Relaxed structures from a DFT study of the aqueous cleavage of the Ge-O bond of Ge(OH)3-OGeH3 (a cluster model of GeO2) by water; 3 further explicit waters

They can include metastable forms and fragments. Learned potentials proposed many of the starting structures.

The reactants' complex (2 Ge, 14 H and 8 O atoms, singlet), relaxed in B3LYP-D4 in a continuum of water:
24
pbc="F F F"
O 3.082 2.008 0.167
Ge 1.664 0.956 0.356
O 2.264 -0.348 1.384
O 0.36 1.913 1.084
O 1.144 0.261 -1.194
Ge 0.319 1.095 -2.603
O -2.503 -0.824 -0.739
O -0.114 -2.192 -0.747
O 0.063 -1.817 2.045
O -1.713 0.223 1.629
H 2.925 2.738 -0.454
H 1.523 -0.932 1.689
H -0.435 1.354 1.286
H -1.043 1.601 -2.103
H 1.24 2.24 -3.05
H 0.194 -0.024 -3.643
H -1.681 -1.37 -0.83
H -2.428 -0.15 -1.433
H -0.035 -2.265 0.227
H 0.415 -1.39 -0.958
H -0.645 -1.129 2.076
H -0.032 -2.35 2.849
H -2.109 -0.098 0.775
H -2.454 0.503 2.188

The products' complex (2 Ge, 14 H and 8 O atoms, singlet), relaxed in B3LYP-D4 in a continuum of water:
24
pbc="F F F"
O -3.88 0.2 0.72
Ge -2.187 0.169 0.195
O -1.343 0.943 1.542
O -2.034 1.073 -1.328
O 1.273 0.622 0.868
Ge 2.65 1.503 1.692
O 0.749 -1.988 1.371
O 0.681 0.805 -1.761
O -1.62 -1.509 -0.021
O -0.202 -1.745 -2.302
H -4.467 -0.288 0.12
H -0.364 0.924 1.375
H -1.086 1.088 -1.609
H 3.965 0.914 1.159
H 2.438 2.96 1.27
H 2.493 1.29 3.206
H 1.243 -0.35 1.066
H 1.241 -2.64 0.85
H 0.994 0.791 -0.817
H 1.299 1.368 -2.25
H -1.185 -1.636 -0.911
H -0.127 -1.912 0.924
H -0.727 -1.737 -3.117
H 0.195 -0.844 -2.242

An intermediate (2 Ge, 14 H and 8 O atoms, singlet), relaxed in B3LYP-D4 in a continuum of water:
24
pbc="F F F"
O 2.143 -0.037 0.479
Ge 0.782 -1.218 0.524
O 0.974 -1.569 2.301
O 1.009 -2.893 -0.07
O -0.868 -0.554 0.504
Ge -2.27 -0.969 -0.594
O 1.089 2.566 0.309
O 0.124 1.801 -2.114
O 0.744 -0.74 -1.667
O -1.148 1.837 1.795
H 2.598 -0.049 1.338
H 0.318 -2.209 2.615
H 0.854 -2.961 -1.025
H -2.341 0.125 -1.669
H -3.484 -0.939 0.345
H -2.008 -2.361 -1.183
H 1.562 1.708 0.382
H 0.309 2.44 0.899
H 0.42 2.192 -1.249
H -0.844 1.863 -2.102
H 1.598 -0.894 -2.102
H 0.51 0.219 -1.86
H -0.986 1.71 2.742
H -1.084 0.932 1.4

An intermediate (2 Ge, 14 H and 8 O atoms, singlet), relaxed in B3LYP-D4 in a continuum of water:
24
pbc="F F F"
O -1.671 1.993 1.769
Ge -0.912 0.943 0.492
O -0.907 1.164 -1.333
O -2.52 -0.014 0.362
O 0.051 -0.504 1.091
Ge -0.709 -1.953 1.914
O 2.79 1.253 -0.714
O 0.618 2.063 0.542
O 1.791 -1.09 -0.651
O 0.073 -1.054 -2.575
H -2.566 1.67 1.961
H -0.206 1.787 -1.585
H -2.512 -0.606 -0.404
H 0.508 -2.678 2.512
H -1.412 -2.815 0.856
H -1.665 -1.438 2.997
H 2.287 -0.191 -0.76
H 2.812 1.657 -1.595
H 0.832 2.314 1.453
H -0.554 -1.793 -2.547
H 1.178 -1.173 -1.465
H 1.122 -0.899 0.124
H 1.984 1.644 -0.254
H -0.412 -0.277 -2.189

An intermediate (2 Ge, 14 H and 8 O atoms, singlet), relaxed in B3LYP-D4 in a continuum of water:
24
pbc="F F F"
O -2.748 -0.97 1.327
Ge -1.196 -0.06 0.867
O -0.209 -1.57 1.039
O -1.239 1.156 2.199
O 0.52 0.858 0.407
Ge 1.69 1.64 1.62
O -1.748 0.455 -0.782
O 1.443 -2.552 -0.908
O 1.738 0.045 -1.732
O -0.514 0.549 -3.222
H -3.517 -0.381 1.361
H -0.786 -2.297 1.325
H -1.954 0.945 2.82
H 1.735 0.715 2.838
H 1.122 3.029 1.913
H 3.009 1.675 0.839
H -0.991 0.567 -2.356
H -2.633 0.091 -0.947
H 0.995 0.539 -0.437
H 0.866 -2.234 -0.171
H 1.032 0.201 -2.404
H 1.726 -0.928 -1.559
H -0.564 1.456 -3.558
H 2.223 -2.93 -0.476
